Relaxed structures: Rb2HfCl6

The outermost plane of Rb on both faces of a (10-11) film of Rb2HfCl6 was replaced by K, Cs or Tl. The film has 18 atoms in its cell. They relaxed, at the in-plane lattice that an earlier step gave it.

A (10-11) film of Rb2HfCl6, about 12 Å thick ({111} on the underlying cubic axes), relaxed in PBEsol (VASP):
18
Lattice="7.1401 0.0006 0 -3.5692 6.1839 0 0 0 21.7251" pbc="T T F"
Cl -1.74 3.113 6.547
Cl 1.747 3.122 6.548
Cl -0.004 6.137 6.549
Rb 7.139 0 6.788
Hf 0 4.123 7.896
Cl 0.005 2.149 9.354
Rb 3.57 2.062 9.426
Cl -1.711 5.104 9.356
Cl 1.706 5.113 9.357
Rb 0 4.123 12.299
Cl 1.864 1.072 12.368
Cl 5.281 1.081 12.369
Cl 3.565 4.036 12.371
Hf 3.57 2.062 13.829
Rb 0 0.001 14.937
Cl 3.575 0.048 15.176
Cl 1.824 3.063 15.177
Cl 5.31 3.072 15.179

A (10-11) film of Rb2HfCl6, about 12 Å thick ({111} on the underlying cubic axes), with K for the outermost Rb, relaxed in PBEsol (VASP) (doubtful: the cells may differ in a second way, such as a distortion that only some of them made, so their differences needn't come from the stated change):
18
Lattice="7.1401 0.0006 0 -3.5692 6.1839 0 0 0 21.65" pbc="T T F"
Cl -1.545 2.815 6.522
Cl 1.904 3.443 6.521
Cl -0.363 6.116 6.523
K 7.138 0.001 6.99
Hf -0.001 4.124 7.844
Cl 0.262 2.171 9.322
Cl -1.823 4.872 9.323
Cl 1.559 5.327 9.323
Rb 3.569 2.062 9.387
Cl 2.012 0.858 12.327
Cl 5.393 1.313 12.327
Cl 3.308 4.014 12.328
Rb 0.001 4.122 12.263
Hf 3.571 2.061 13.806
K 0.002 0 14.66
Cl 3.934 0.069 15.127
Cl 1.666 2.742 15.129
Cl 5.115 3.37 15.128

A (10-11) film of Rb2HfCl6, about 12 Å thick ({111} on the underlying cubic axes), with Cs for the outermost Rb, relaxed in PBEsol (VASP):
18
Lattice="7.1401 0.0006 0 -3.5692 6.1839 0 0 0 21.65" pbc="T T F"
Cs 0 0.001 6.524
Cl -1.738 3.12 6.503
Cl 1.739 3.12 6.503
Cl 0.001 6.131 6.504
Hf 0.001 4.123 7.874
Cl 0.001 2.149 9.316
Cl -1.709 5.11 9.316
Cl 1.711 5.11 9.316
Rb 3.57 2.062 9.383
Cl 1.86 1.075 12.334
Cl 5.279 1.075 12.334
Cl 3.57 4.036 12.334
Rb 0 4.123 12.267
Hf 3.57 2.062 13.776
Cs 0 0 15.126
Cl 3.57 0.054 15.146
Cl 1.831 3.065 15.147
Cl 5.308 3.065 15.147

A (10-11) film of Rb2HfCl6, about 12 Å thick ({111} on the underlying cubic axes), with Tl for the outermost Rb, relaxed in PBEsol (VASP):
18
Lattice="7.1401 0.0006 0 -3.5692 6.1839 0 0 0 21.65" pbc="T T F"
Cl -1.732 3.088 6.502
Cl 1.78 3.159 6.511
Cl -0.036 6.158 6.529
Tl 3.564 6.159 7.033
Hf 0 4.121 7.799
Cl 0.028 2.142 9.297
Cl -1.725 5.074 9.314
Cl 1.69 5.126 9.32
Rb 3.57 2.059 9.352
Cl 1.881 1.059 12.33
Cl 5.295 1.111 12.336
Rb 0.001 4.126 12.298
Cl 3.543 4.043 12.353
Hf 3.57 2.063 13.851
Tl 0.007 0.026 14.617
Cl 3.606 0.027 15.121
Cl 1.79 3.026 15.139
Cl 5.302 3.097 15.148
